Relaxed point defects in ZrN4TiZn2 (Pc)

Each is one defect in a periodic cell, named by the atoms that it adds and removes. Nearby atoms may have rearranged, and its site needn't be the most stable one. Unless it was free, the lattice is the bulk crystal's, which may come from another functional.

N in place of one Ti atom (N65Ti15Zn32Zr16, charge -1), loosely relaxed in r2SCAN:
128
Lattice="-10.4989 -6.528 0.0046 10.4989 -6.528 -0.0046 -0.0246 -6.528 11.3288" pbc="T T T"
Zr -0.005 -10.577 0.01
Zr -0.029 -7.361 0.031
Zr 0.015 -4.064 0.007
N -1.331 -12.246 0.942
N -1.398 -9.006 0.916
Zn 5.6 -5.762 0.931
N -6.987 -5.731 0.941
Zn -4.926 -5.706 0.928
N -1.407 -5.689 0.919
N -1.31 -2.445 0.928
N -6.863 -8.979 1.048
Ti -4.929 -8.987 0.967
Ti 5.638 -8.896 0.994
N 3.546 -6.163 1.094
N 3.711 -8.594 1.211
N -4.34 -7.422 1.822
N 6.313 -7.397 1.835
N -4.324 -10.575 1.942
Zn -2.374 -10.624 1.881
N 0.967 -10.597 1.879
Zn 2.969 -10.475 1.924
N 3.289 -7.354 1.875
N -9.435 -7.349 1.886
Ti -7.485 -7.343 1.899
Zn -2.408 -7.344 1.872
N 0.802 -7.342 1.87
Zn 8.206 -7.334 1.894
Zn 2.984 -4.253 1.909
Zn -2.377 -4.082 1.871
N 0.974 -4.096 1.874
N -4.328 -4.01 1.94
Zr 0.002 -12.201 2.806
Zr 0.001 -8.947 2.808
Zr -0.024 -5.744 2.782
Zr 0.023 -2.492 2.833
N 3.533 -7.258 3.294
Zn 5.6 -7.317 3.705
N -1.332 -13.864 3.785
N -6.87 -10.703 3.842
N 3.647 -10.663 3.841
Ti -4.923 -10.631 3.797
N -1.346 -10.63 3.774
Ti 5.578 -10.608 3.789
N -6.984 -7.281 3.754
Zn -4.922 -7.334 3.757
N -1.408 -7.336 3.797
N -1.355 -4.056 3.77
Zn 2.971 -8.914 4.592
Ti 3.016 -5.81 4.576
N -4.303 -12.172 4.661
Zn -2.376 -12.238 4.715
N 1.046 -12.227 4.714
Ti 2.998 -12.24 4.733
N -9.537 -8.976 4.729
Zn -7.527 -8.989 4.748
Zn -2.382 -8.978 4.699
N 0.96 -8.954 4.722
Zn 8.125 -8.97 4.693
Zn -2.394 -5.699 4.711
N 1.048 -5.721 4.694
N -4.324 -5.635 4.662
N -4.333 -9.041 4.767
N 6.173 -9.008 4.754
Zr -0.033 -13.897 5.638
Zr -0.032 -7.36 5.632
Zr 0.006 -10.578 5.665
Zr 0.012 -4.076 5.653
N -6.994 -12.341 6.494
N -1.343 -15.501 6.589
Zn -4.936 -12.253 6.583
N 3.509 -12.31 6.593
N -1.357 -12.242 6.605
Zn 5.57 -12.248 6.585
Ti -4.931 -8.968 6.63
N -1.35 -8.977 6.597
Ti 5.558 -8.96 6.607
N 3.618 -8.901 6.607
N -1.371 -5.709 6.608
N -6.864 -8.921 6.689
N -4.328 -13.946 7.489
Zn -2.399 -13.87 7.549
N 1.028 -13.881 7.548
Zn -2.385 -10.624 7.535
Zn 8.107 -10.606 7.522
N -4.319 -7.417 7.495
Zn -2.39 -7.343 7.545
N 1.02 -7.346 7.537
Ti 2.98 -7.332 7.527
Ti 2.978 -13.869 7.572
N -9.546 -10.612 7.558
Zn -7.527 -10.644 7.57
N -4.337 -10.555 7.604
N 0.956 -10.615 7.559
Zn 2.975 -10.608 7.611
N 6.153 -10.547 7.596
Zr -0.01 -15.527 8.518
Zr -0.027 -12.229 8.492
Zr -0.003 -9.006 8.498
Zr -0.032 -5.687 8.465
N -1.362 -17.142 9.417
Zn -4.944 -13.859 9.418
N -1.398 -13.867 9.412
Zn 5.57 -13.86 9.417
N -7.001 -13.788 9.404
N 3.5 -13.812 9.433
N -1.353 -10.608 9.421
N -1.367 -7.339 9.441
Ti -4.943 -10.597 9.473
Ti 5.546 -10.634 9.465
N 3.623 -10.724 9.592
N -6.881 -10.613 9.567
N -4.345 -12.157 10.324
N 6.183 -12.173 10.333
N -4.36 -15.565 10.43
Zn -2.41 -15.494 10.355
N 0.936 -15.506 10.397
N -9.481 -12.232 10.375
Ti -7.523 -12.225 10.408
Zn -2.416 -12.242 10.372
N 1.037 -12.246 10.39
Zn 8.108 -12.245 10.377
N -4.332 -9.016 10.437
Zn -2.385 -8.966 10.372
N 0.947 -8.971 10.38
Zn 2.964 -8.974 10.417
Zn 2.943 -15.434 10.543
Ti 3 -12.345 10.516
Zr -0.019 -7.366 11.308

N in place of one Ti atom (N65Ti15Zn32Zr16, charge -3), loosely relaxed in r2SCAN:
128
Lattice="-10.4989 -6.528 0.0046 10.4989 -6.528 -0.0046 -0.0246 -6.528 11.3288" pbc="T T T"
Zr -0.007 -10.565 0.034
Zr -0.019 -4.084 0.045
Zr 0.429 -7.353 0.124
N 2.906 -7.169 0.589
N 3.664 -8.342 0.691
N -1.306 -8.993 0.947
Ti 5.495 -8.835 0.939
N 3.545 -5.887 0.866
Zn 5.568 -5.764 0.917
N -6.979 -5.737 0.935
Zn -4.914 -5.708 0.928
N -1.345 -12.249 0.958
N -6.857 -8.959 1.041
Ti -4.919 -8.981 0.962
N -1.346 -5.704 0.959
N -1.335 -2.445 0.951
N -4.295 -7.425 1.815
Zn -2.348 -7.352 1.816
N 6.247 -7.398 1.839
N -4.315 -10.576 1.911
Zn -2.373 -10.633 1.894
N 0.965 -10.609 1.905
Zn 2.949 -10.525 1.918
N -9.46 -7.353 1.9
Ti -7.503 -7.348 1.884
Zn 8.148 -7.349 1.909
Zn 2.951 -4.249 1.925
Zn -2.428 -4.064 1.892
N 0.943 -4.085 1.91
N -4.392 -3.986 1.912
N 0.848 -7.342 2.093
Zr -0.023 -12.206 2.823
Zr -0.019 -8.96 2.878
Zr -0.056 -5.736 2.859
Zr 0.005 -2.494 2.861
N -6.986 -7.272 3.727
Zn -4.915 -7.336 3.738
Zn 5.483 -7.317 3.72
N -1.355 -13.867 3.792
N -6.83 -10.678 3.817
Ti -4.926 -10.642 3.78
N -1.368 -10.642 3.792
N 3.609 -10.632 3.825
Ti 5.546 -10.584 3.766
N -1.431 -7.347 3.846
N -1.393 -4.049 3.795
N 3.557 -7.256 4.008
N -4.349 -5.622 4.632
N -4.298 -12.17 4.669
Zn -2.392 -12.25 4.726
N 1.021 -12.244 4.721
Ti 2.979 -12.227 4.694
N -9.548 -8.978 4.749
Zn -7.519 -9.003 4.692
Zn -2.395 -8.977 4.726
Zn 8.1 -8.967 4.708
Ti 2.986 -5.761 4.747
Zn -2.426 -5.713 4.733
N -4.337 -9.037 4.752
N 0.925 -8.99 4.784
N 6.166 -9.03 4.768
Zn 2.944 -8.926 4.753
N 0.969 -5.713 4.772
Zr -0.049 -13.904 5.657
Zr -0.017 -10.594 5.698
Zr -0.032 -7.367 5.67
Zr -0.021 -4.067 5.692
N 3.515 -12.291 6.526
N -1.364 -15.499 6.618
Zn -4.942 -12.278 6.576
N -1.381 -12.263 6.626
Zn 5.571 -12.25 6.566
N -6.852 -8.955 6.626
Ti -4.92 -8.988 6.61
N -1.364 -9 6.632
Ti 5.561 -8.976 6.625
N -1.383 -5.712 6.643
N -6.978 -12.326 6.662
N 3.641 -8.951 6.73
N -4.295 -7.425 7.442
N -4.317 -13.961 7.51
N 1.002 -13.885 7.545
Ti 2.967 -13.886 7.455
Zn -2.397 -13.885 7.56
N -9.559 -10.61 7.578
Zn -7.535 -10.635 7.559
N -4.321 -10.571 7.595
Zn -2.382 -10.634 7.559
N 0.942 -10.628 7.575
Zn 2.969 -10.644 7.605
N 6.174 -10.566 7.591
Zn 8.115 -10.615 7.56
Zn -2.38 -7.355 7.563
N 1.018 -7.355 7.576
Ti 2.991 -7.356 7.583
Zr -0.02 -15.515 8.547
Zr -0.063 -12.245 8.51
Zr 0 -9.019 8.525
Zr -0.025 -5.689 8.496
N 3.57 -13.854 9.214
N -1.351 -17.14 9.449
Zn -4.931 -13.876 9.433
Zn 5.6 -13.883 9.371
N -1.362 -10.619 9.442
N -1.327 -13.88 9.457
N -6.991 -13.823 9.459
N -6.816 -10.728 9.484
N 3.683 -10.682 9.518
Ti -4.883 -10.643 9.465
Ti 5.589 -10.627 9.463
N -1.367 -7.348 9.46
Zn 3.029 -15.547 10.21
Ti 2.998 -12.355 10.328
N -4.278 -12.193 10.336
N 6.194 -12.199 10.308
N -4.3 -15.565 10.446
N 1.019 -15.569 10.38
Zn -2.341 -15.423 10.436
Ti -7.523 -12.255 10.406
Zn -2.349 -12.332 10.448
N -9.479 -12.242 10.395
N 1.04 -12.167 10.354
Zn 8.11 -12.242 10.392
N -4.319 -9.038 10.415
Zn -2.386 -8.986 10.39
N 0.937 -8.975 10.412
Zn 2.963 -9.018 10.424
Zr -0.034 -7.366 11.318

N in place of one Ti atom (N65Ti15Zn32Zr16, charge +2, atomic moments summing to 0.7 μB), loosely relaxed in r2SCAN:
128
Lattice="-10.4989 -6.528 0.0046 10.4989 -6.528 -0.0046 -0.0246 -6.528 11.3288" pbc="T T T"
Zr 0.021 -10.584 0.009
Zr -0.021 -4.062 0.015
Ti -4.916 -9.013 0.941
N -1.319 -8.989 0.94
Zn -4.963 -5.879 0.864
N -6.98 -5.824 0.901
N 3.529 -5.779 0.907
Zn 5.585 -5.743 0.908
N -1.348 -12.246 0.955
N -6.851 -8.933 1.013
N 3.674 -8.915 1.016
N -1.38 -5.72 0.971
N -1.395 -2.479 0.965
Ti 5.567 -9.028 1.066
Zn 3.027 -10.634 1.844
N -4.299 -7.468 1.828
N 6.176 -7.454 1.835
N -4.31 -10.579 1.931
Zn -2.365 -10.628 1.88
N 1.015 -10.613 1.904
N -9.464 -7.362 1.876
Ti -7.521 -7.373 1.894
Zn -2.37 -7.372 1.889
Zn 8.112 -7.354 1.887
N 1.048 -7.345 1.883
Ti 3 -7.324 1.883
N 0.947 -4.088 1.896
Zn 2.963 -4.097 1.913
Zn -2.417 -4.163 1.995
N -4.428 -4.188 2.284
Zr -0.01 -12.227 2.817
Zr 0.023 -9.009 2.833
Zr 0.006 -5.71 2.807
Zr -0.001 -2.472 2.843
N 5.456 -11.167 3.442
N 4.147 -10.933 3.601
Zn -4.96 -7.447 3.702
Zn 5.571 -7.27 3.748
N 3.527 -7.229 3.734
N -1.331 -13.852 3.777
Ti -4.914 -10.608 3.791
N -1.315 -10.606 3.764
N -6.979 -7.296 3.775
N -1.38 -7.325 3.779
N -1.357 -4.063 3.784
N -6.85 -10.649 3.85
N -4.408 -5.449 4.346
Zn -2.434 -5.64 4.606
Ti 3.042 -12.258 4.7
Zn -2.371 -12.246 4.727
N 1.09 -12.209 4.7
N -4.293 -12.125 4.685
N -9.546 -8.976 4.729
Zn -2.369 -8.982 4.697
N 0.969 -8.966 4.727
Zn 8.151 -8.977 4.689
N 1.023 -5.71 4.719
Ti 2.977 -5.673 4.734
Zn -7.542 -8.985 4.781
N -4.313 -9.009 4.768
Zn 2.895 -8.693 4.866
N 6.286 -8.685 4.905
Zr -0.003 -13.886 5.644
Zr -0.087 -7.351 5.649
Zr 0.011 -10.589 5.682
Zr 0 -4.056 5.681
N 3.533 -12.299 6.523
Zn 5.551 -12.204 6.544
N -1.316 -15.487 6.605
N -6.989 -12.31 6.586
Zn -4.932 -12.233 6.606
N -1.354 -12.247 6.608
Ti -4.923 -8.959 6.631
N -1.356 -8.976 6.592
N -1.411 -5.708 6.575
N -6.857 -8.921 6.702
N 3.611 -8.916 6.673
Ti 5.557 -8.944 6.672
N -4.336 -7.37 7.447
N -4.311 -13.929 7.512
N 1.045 -13.868 7.548
Zn -2.386 -10.619 7.537
Zn 8.123 -10.606 7.521
N 1.002 -7.343 7.54
Zn -2.382 -13.879 7.556
Ti 2.996 -13.862 7.553
N -9.556 -10.625 7.569
Zn -7.538 -10.62 7.597
N 0.942 -10.606 7.566
Zn 2.946 -10.617 7.571
N 6.181 -10.573 7.555
N -4.33 -10.532 7.628
Zn -2.41 -7.333 7.553
Ti 2.955 -7.327 7.57
Zr 0.008 -15.525 8.502
Zr -0.036 -12.215 8.48
Zr -0.03 -8.998 8.514
Zr -0.054 -5.692 8.485
N -1.35 -17.136 9.432
Zn -4.939 -13.864 9.438
N -1.365 -13.87 9.449
Zn 5.569 -13.871 9.417
N -6.993 -13.814 9.412
N 3.512 -13.8 9.401
N -1.371 -10.612 9.435
Ti 5.574 -10.636 9.434
N -1.397 -7.345 9.448
N -6.868 -10.673 9.531
N 3.639 -10.673 9.493
Ti -4.939 -10.61 9.488
N 6.173 -12.178 10.317
N -4.332 -15.573 10.414
Zn -2.385 -15.507 10.364
N 0.951 -15.498 10.4
Zn 2.969 -15.484 10.4
Ti -7.541 -12.258 10.381
N -9.497 -12.25 10.378
N -4.319 -12.165 10.354
Zn -2.393 -12.247 10.391
N 1.011 -12.231 10.386
Ti 2.971 -12.241 10.383
Zn 8.096 -12.233 10.384
Zn -2.421 -8.978 10.4
N 0.916 -8.974 10.402
Zn 2.937 -8.984 10.401
N -4.371 -9.046 10.528
Zr -0.043 -13.896 11.299
Zr -0.067 -7.365 11.306

N in place of one Ti atom (N65Ti15Zn32Zr16, charge -2, atomic moments summing to 0.8 μB), loosely relaxed in r2SCAN:
128
Lattice="-10.4989 -6.528 0.0046 10.4989 -6.528 -0.0046 -0.0246 -6.528 11.3288" pbc="T T T"
Zr -0.005 -10.571 0.012
Zr -0.024 -4.071 0.03
Zr 0.138 -7.364 0.061
N 3.734 -8.284 0.739
N 3.082 -7.1 0.652
N -1.33 -12.247 0.947
N -1.337 -8.993 0.927
N 3.671 -5.863 0.897
N -6.972 -5.786 0.933
Zn -4.908 -5.7 0.931
N -1.386 -5.694 0.943
Zn 5.675 -5.726 0.946
N -1.33 -2.45 0.942
N -6.852 -8.976 1.036
Ti -4.912 -8.978 0.965
Ti 5.568 -8.818 0.967
N -4.31 -7.415 1.82
Zn -2.351 -10.608 1.89
N 0.962 -10.619 1.89
N -4.287 -10.548 1.932
N -9.455 -7.36 1.896
Ti -7.501 -7.385 1.896
N 6.291 -7.381 1.869
Zn 8.185 -7.351 1.904
Zn -2.373 -7.343 1.855
Zn 2.974 -4.209 1.932
Zn -2.427 -4.079 1.892
N 0.966 -4.094 1.888
N -4.393 -3.978 1.925
Zn 2.891 -10.782 2.027
N 0.841 -7.341 1.957
Zr -0.04 -12.218 2.823
Zr 0.019 -8.956 2.845
Zr -0.017 -5.739 2.824
Zr 0.01 -2.507 2.849
N -6.985 -7.283 3.74
Zn 5.5 -7.31 3.741
N -1.344 -13.874 3.786
N -6.819 -10.675 3.823
Ti -4.912 -10.63 3.794
N -1.351 -10.637 3.778
Ti 5.56 -10.594 3.785
N -1.407 -7.351 3.809
Zn -4.916 -7.338 3.75
N -1.378 -4.061 3.777
N 3.616 -10.651 3.852
N 3.569 -7.259 4.004
N -4.331 -5.631 4.645
Ti 2.983 -12.251 4.723
N -4.289 -12.159 4.68
Zn -2.385 -12.248 4.73
N 1.03 -12.247 4.714
N -9.544 -8.985 4.74
Zn -7.513 -9.013 4.72
Zn -2.381 -8.979 4.71
Zn 8.108 -8.976 4.702
Zn 2.952 -8.928 4.749
Ti 3 -5.761 4.745
Zn -2.405 -5.716 4.715
N 0.984 -5.723 4.741
N -4.324 -9.027 4.769
N 0.933 -8.988 4.758
N 6.175 -9.036 4.771
Zr -0.047 -13.908 5.644
Zr -0.03 -7.364 5.649
Zr -0.011 -10.592 5.676
Zr -0.015 -4.083 5.669
N -1.36 -15.508 6.606
Zn -4.941 -12.267 6.583
N -1.381 -12.261 6.617
N 3.515 -12.303 6.551
Zn 5.576 -12.255 6.576
Ti -4.921 -8.979 6.623
N -1.356 -8.994 6.615
Ti 5.56 -8.98 6.628
N -1.379 -5.72 6.629
N -6.978 -12.319 6.664
N 3.639 -8.959 6.728
N -6.855 -8.948 6.654
N -4.327 -13.959 7.506
N 0.996 -13.883 7.541
Ti 2.96 -13.887 7.486
Zn -2.388 -10.619 7.541
Zn 8.111 -10.626 7.547
N -4.306 -7.423 7.476
Zn -2.407 -13.89 7.556
N -9.562 -10.61 7.567
Zn -7.537 -10.634 7.575
N -4.327 -10.561 7.609
N 0.937 -10.633 7.565
Zn 2.961 -10.644 7.609
N 6.169 -10.57 7.602
Zn -2.387 -7.355 7.553
N 1.018 -7.359 7.559
Ti 2.993 -7.356 7.573
Zr -0.029 -15.523 8.524
Zr -0.081 -12.236 8.487
Zr -0.003 -9.017 8.513
Zr -0.027 -5.697 8.478
N 3.527 -13.822 9.271
N -1.354 -17.145 9.439
Zn -4.938 -13.87 9.426
N -1.378 -13.879 9.444
Zn 5.57 -13.866 9.399
N -1.371 -10.61 9.431
N -6.997 -13.821 9.451
N -6.843 -10.689 9.519
N 3.647 -10.707 9.536
Ti -4.907 -10.615 9.474
Ti 5.567 -10.638 9.467
N -1.361 -7.346 9.45
Zn 2.974 -15.526 10.291
N -4.318 -12.175 10.332
N 6.201 -12.188 10.321
N -4.332 -15.568 10.437
Zn -2.383 -15.463 10.395
N 0.97 -15.526 10.382
Ti -7.52 -12.256 10.4
Zn -2.391 -12.281 10.408
Ti 2.93 -12.335 10.356
Zn 8.117 -12.252 10.378
N -9.475 -12.239 10.389
N 0.991 -12.205 10.361
N -4.317 -9.017 10.436
Zn -2.384 -8.972 10.371
N 0.94 -8.984 10.399
Zn 2.963 -9.013 10.418
Zr -0.025 -7.378 11.313

Zn in place of one N atom (N63Ti16Zn33Zr16, charge +1), loosely relaxed in r2SCAN:
128
Lattice="-10.4989 -6.528 0.0046 10.4989 -6.528 -0.0046 -0.0246 -6.528 11.3288" pbc="T T T"
Zr 0.056 -10.59 0.002
Zr 0.014 -4.058 0.003
Zn 5.278 -5.522 0.559
N 3.374 -5.682 0.829
N -1.282 -12.254 0.924
N -1.329 -8.988 0.93
N -6.944 -5.752 0.926
Zn -4.896 -5.679 0.929
N -1.357 -5.714 0.948
N -1.261 -2.464 0.913
Ti -4.888 -8.971 0.956
N -6.806 -8.902 1.005
N 3.741 -8.864 1.041
Ti 5.707 -8.789 1.031
Zn -2.341 -10.629 1.845
Zn 8.187 -7.492 1.797
N -4.299 -7.413 1.816
N -4.324 -10.669 1.914
N 0.989 -10.607 1.895
Zn 3.01 -10.569 1.9
N -9.42 -7.355 1.882
Zn -2.371 -7.351 1.883
N 1.073 -7.352 1.878
Ti -7.465 -7.32 1.894
Ti 3.104 -7.29 1.897
Zn -2.364 -4.082 1.884
N 0.961 -4.099 1.895
Zn 2.945 -4.028 1.916
N -4.316 -3.923 1.928
Zn 6.239 -6.411 2.466
Zr -0.01 -12.23 2.796
Zr 0.032 -8.99 2.823
Zr -0.016 -5.711 2.796
Zr 0.046 -2.475 2.846
N -1.359 -10.633 3.746
N -6.964 -7.271 3.748
Zn -4.916 -7.333 3.743
N -1.3 -13.885 3.778
N -6.846 -10.654 3.84
Ti -4.947 -10.589 3.79
Ti 5.579 -10.627 3.789
N -1.365 -7.346 3.772
N 3.382 -7.268 3.848
N -1.352 -4.072 3.759
N 3.657 -10.658 3.851
Zn 5.24 -7.494 4.317
N -4.305 -12.255 4.516
N -4.306 -5.648 4.645
Zn -2.358 -12.273 4.721
N 1.039 -12.233 4.713
Ti 2.991 -12.243 4.723
N -9.523 -8.99 4.744
Zn -2.369 -8.979 4.681
N 0.917 -8.983 4.733
Zn 8.141 -8.957 4.674
Zn -2.382 -5.71 4.705
N 0.988 -5.7 4.721
N 6.197 -9.086 4.83
N -4.317 -9.043 4.754
Zn 2.889 -9.029 4.787
Zn -7.516 -8.949 4.758
Ti 2.917 -5.669 4.763
Zr -0.002 -13.903 5.637
Zr -0.054 -7.368 5.642
Zr -0.025 -10.597 5.666
Zr -0.032 -4.058 5.681
N -1.346 -15.504 6.599
N -6.971 -12.291 6.587
N -1.391 -12.254 6.596
N 3.521 -12.308 6.571
Zn 5.575 -12.272 6.569
Zn -4.929 -12.239 6.639
Ti -4.922 -8.967 6.624
N -1.361 -8.977 6.592
N -1.372 -5.719 6.614
Ti 5.577 -9.007 6.687
N -6.849 -8.915 6.686
N 3.648 -8.916 6.688
N -4.313 -13.946 7.485
Zn -2.384 -13.897 7.546
N 1.028 -13.872 7.548
Zn -2.385 -10.598 7.538
N 0.933 -10.628 7.546
N -4.305 -7.428 7.486
N 1.033 -7.354 7.536
Ti 2.983 -13.866 7.554
N -9.54 -10.614 7.557
Zn -7.526 -10.599 7.608
N -4.332 -10.558 7.602
Zn 2.944 -10.623 7.557
N 6.196 -10.591 7.596
Zn 8.138 -10.626 7.552
Zn -2.383 -7.341 7.559
Ti 2.983 -7.331 7.562
Zr 0.013 -15.531 8.509
Zr -0.078 -12.227 8.463
Zr 0.002 -9.004 8.501
Zr -0.02 -5.692 8.473
N -1.331 -17.141 9.434
N -1.377 -13.88 9.442
Zn 5.557 -13.863 9.386
N -6.967 -13.784 9.406
Zn -4.915 -13.838 9.425
N 3.515 -13.787 9.401
N -1.371 -10.599 9.426
Ti 5.574 -10.602 9.423
N -1.348 -7.343 9.444
N -6.83 -10.634 9.533
Ti -4.908 -10.577 9.492
N 3.646 -10.642 9.473
N 6.234 -12.167 10.244
N 0.97 -12.239 10.341
Ti 2.901 -12.209 10.307
N -4.316 -12.141 10.332
N -4.327 -15.553 10.43
Zn -2.375 -15.509 10.366
N 0.972 -15.489 10.39
Zn 2.996 -15.462 10.446
Zn 8.147 -12.258 10.412
N -9.435 -12.231 10.363
Ti -7.481 -12.224 10.397
Zn -2.39 -12.245 10.389
N 0.976 -8.99 10.369
Zn -2.373 -8.948 10.37
Zn 2.987 -8.949 10.392
N -4.327 -8.972 10.503
Zr -0.025 -13.896 11.315
Zr 0.027 -7.367 11.3

Zn in place of one N atom (N63Ti16Zn33Zr16, charge +5), loosely relaxed in r2SCAN:
128
Lattice="-10.4989 -6.528 0.0046 10.4989 -6.528 -0.0046 -0.0246 -6.528 11.3288" pbc="T T T"
Zr 0.045 -10.573 0.021
Ti 5.655 -9.156 0.846
Zn 5.727 -5.584 0.83
Ti -4.929 -8.96 0.943
N -7.01 -5.755 0.914
Zn -4.963 -5.777 0.899
N 3.601 -5.746 0.866
N -1.425 -2.456 0.949
N -1.399 -12.277 0.965
N -1.337 -8.964 0.964
N 3.757 -8.954 0.999
N -6.865 -8.878 0.967
N -1.401 -5.76 0.979
Zn 1.737 -5.714 1.114
Zn -2.388 -10.664 1.835
N -4.357 -7.432 1.829
N 5.951 -7.44 1.828
Zn -2.434 -4.065 1.845
N 0.933 -10.595 1.931
Zn 2.964 -10.606 1.934
N -4.315 -10.539 1.945
N -9.482 -7.377 1.888
Zn -2.457 -7.378 1.901
Ti -7.504 -7.312 1.884
Ti 3.974 -7.329 1.944
Zn 8.013 -7.347 1.911
N 0.938 -4.181 1.946
N -4.336 -4.114 1.93
Zn 3.088 -3.832 2.078
Zr 0.004 -12.269 2.817
Zr -0.168 -9.145 2.944
Zr 0.017 -2.445 2.859
Zr -0.372 -5.591 2.994
N -6.998 -7.297 3.733
N -1.369 -13.903 3.771
N 3.635 -10.676 3.844
Ti -4.891 -10.625 3.819
N -1.334 -10.613 3.777
Ti 5.559 -10.646 3.796
Zn -4.947 -7.354 3.755
N -1.381 -7.362 3.783
N 3.538 -7.302 3.771
N -1.429 -4.081 3.787
N -6.831 -10.679 3.913
Zn 5.665 -7.346 3.993
N 1.027 -12.259 4.714
Ti 3 -12.264 4.714
N -4.24 -12.154 4.688
N -9.555 -8.992 4.721
N 0.94 -8.986 4.701
Zn 2.96 -8.998 4.739
N -4.369 -5.666 4.666
N 0.97 -5.72 4.671
Ti 2.942 -5.73 4.716
Zn -2.337 -12.26 4.777
N 6.197 -9.072 4.779
Zn -7.525 -8.957 4.772
N -4.322 -9.033 4.758
Zn -2.404 -8.958 4.811
Zn 8.126 -8.963 4.765
Zn -2.497 -5.768 4.921
Zr 0.006 -13.904 5.669
Zr 0.06 -10.613 5.714
Zr -0.005 -7.382 5.661
Zr 0.026 -4.069 5.732
N -6.998 -12.322 6.543
N -1.321 -15.517 6.626
Zn -4.932 -12.256 6.594
N 3.505 -12.332 6.564
Zn 5.548 -12.268 6.597
Ti -4.927 -8.98 6.618
N -1.32 -8.999 6.614
Ti 5.565 -8.986 6.632
N -1.362 -5.727 6.624
N -1.317 -12.258 6.651
N -6.86 -8.942 6.673
N 3.632 -8.924 6.666
N -4.322 -13.956 7.484
Zn -2.408 -13.888 7.516
Ti 2.994 -13.897 7.524
Zn -2.383 -10.62 7.533
Zn 3 -10.627 7.526
Zn 8.115 -10.629 7.547
N -4.304 -7.431 7.465
N 1.02 -7.364 7.549
Ti 2.99 -7.35 7.548
N 1.023 -13.886 7.566
N -9.533 -10.631 7.579
Zn -7.506 -10.638 7.568
N -4.321 -10.575 7.571
N 0.975 -10.63 7.594
N 6.18 -10.573 7.583
Zn -2.393 -7.364 7.561
Zr 0.032 -15.563 8.498
Zr 0.007 -12.216 8.458
Zr 0.011 -8.986 8.509
Zr -0.042 -5.714 8.492
N -1.342 -17.147 9.443
Zn -4.964 -13.888 9.398
Zn 5.584 -13.89 9.364
N -7.016 -13.818 9.405
N 3.534 -13.847 9.365
Ti -4.97 -10.652 9.4
N -1.358 -10.644 9.447
Ti 5.57 -10.621 9.419
N -1.367 -7.349 9.437
N -1.428 -13.883 9.455
N -6.899 -10.67 9.509
N 3.637 -10.675 9.458
Zn -2.448 -15.629 10.314
Ti 3.067 -12.274 10.267
N -4.393 -12.188 10.309
Zn -2.497 -12.209 10.319
N 6.176 -12.195 10.272
Zn -2.409 -8.932 10.289
N -4.358 -15.573 10.416
Zn 2.943 -15.496 10.403
N 0.912 -15.443 10.441
Ti -7.531 -12.253 10.385
N -9.506 -12.246 10.401
Zn 8.106 -12.248 10.357
N -4.323 -9.068 10.351
N 0.896 -9.005 10.432
Zn 2.928 -8.983 10.38
N 1.047 -12.279 10.516
Zr -0.333 -13.924 11.162
Zr -0.193 -10.527 11.304
Zr -0.064 -7.348 11.309
